Relaxed crystal structures

Pb4IF7 (Cmcm), relaxed in r2SCAN:
{"group": "Cmcm", "cell": {"a": 6.093, "b": 24.963, "c": 6.018}, "sites": [["Pb", "4c", 0, 0.0465, 0.25], ["Pb", "4c", 0, 0.4415, 0.25], ["Pb", "4c", 0, 0.6737, 0.25], ["Pb", "4c", 0, 0.848, 0.25], ["I", "4c", 0, 0.2502, 0.25], ["F", "4c", 0, 0.9387, 0.25], ["F", "8e", 0.2744, 0, 0], ["F", "16h", 0.2327, 0.3795, 0.5197]]}

Pb(OH)I (Pnma), relaxed in r2SCAN:
{"group": "Pnma", "cell": {"a": 7.914, "b": 4.233, "c": 10.559}, "sites": [["Pb", "4c", 0.1802, 0.25, 0.0795], ["I", "4c", 0.4483, 0.25, 0.8189], ["O", "4c", 0.8858, 0.25, 0.0344], ["H", "4c", 0.8145, 0.25, 0.1088]]}

Pb2(BO3)I (P321), relaxed in r2SCAN:
{"group": "P321", "cell": {"a": 5.03, "c": 7.288}, "sites": [["Pb", "2d", "1/3", "2/3", 0.1939], ["B", "1a", 0, 0, 0], ["O", "3e", 0.2742, 0, 0], ["I", "1b", 0, 0, 0.5]]}

Pb2(PO4)I (P-1), relaxed in r2SCAN:
{"group": "P-1", "cell": {"a": 8.902, "b": 5.349, "c": 6.85, "alpha": 86.98, "beta": 98.82, "gamma": 93.52}, "sites": [["Pb", "2i", 0.1436, 0.2436, 0.1972], ["Pb", "2i", 0.7163, 0.2665, 0.3135], ["P", "2i", 0.0664, 0.2438, 0.6906], ["O", "2i", 0.9053, 0.1818, 0.5859], ["O", "2i", 0.1839, 0.3083, 0.5501], ["O", "2i", 0.1116, 0.0135, 0.8299], ["O", "2i", 0.0716, 0.478, 0.8187], ["I", "2i", 0.5768, 0.2673, 0.782]]}

PbBiO2I (Cmcm), relaxed in r2SCAN:
{"group": "Cmcm", "cell": {"a": 5.813, "b": 13.72, "c": 5.733}, "sites": [["Pb", "4c", 0, 0.4067, 0.25], ["Bi", "4c", 0, 0.0779, 0.25], ["I", "4c", 0, 0.7453, 0.25], ["O", "8e", 0.2336, 0, 0]]}

Pb3TeO4I2 (Amm2), relaxed in r2SCAN:
{"group": "Amm2", "cell": {"a": 5.73, "b": 5.75, "c": 13.813}, "sites": [["Pb", "2a", 0, 0, 0], ["Pb", "2a", 0, 0, 0.3099], ["Pb", "2b", 0.5, 0, 0.5025], ["Te", "2b", 0.5, 0, 0.8463], ["I", "2a", 0, 0, 0.6542], ["I", "2b", 0.5, 0, 0.1651], ["O", "8f", 0.2712, 0.2274, 0.9036]]}

Pb(OH)I (C2/m), relaxed in r2SCAN:
{"group": "C2/m", "cell": {"a": 12.178, "b": 4.227, "c": 7.953, "beta": 119.62}, "sites": [["Pb", "4i", 0.3262, 0, 0.2386], ["I", "4i", 0.0672, 0, 0.3068], ["O", "4i", 0.2871, 0, 0.915], ["H", "4i", 0.3633, 0, 0.9053]]}

Pb3WO5I2 (Cmcm), relaxed in r2SCAN:
{"group": "Cmcm", "cell": {"a": 5.788, "b": 14.193, "c": 11.429}, "sites": [["W", "4c", 0, 0.2689, 0.25], ["Pb", "4c", 0, 0.6236, 0.25], ["Pb", "8f", 0, 0.1617, -0.0271], ["O", "16h", 0.2273, 0.2352, 0.134], ["O", "4c", 0, 0.3888, 0.25], ["I", "4c", 0, 0.0138, 0.25], ["I", "4b", 0, 0.5, 0]]}
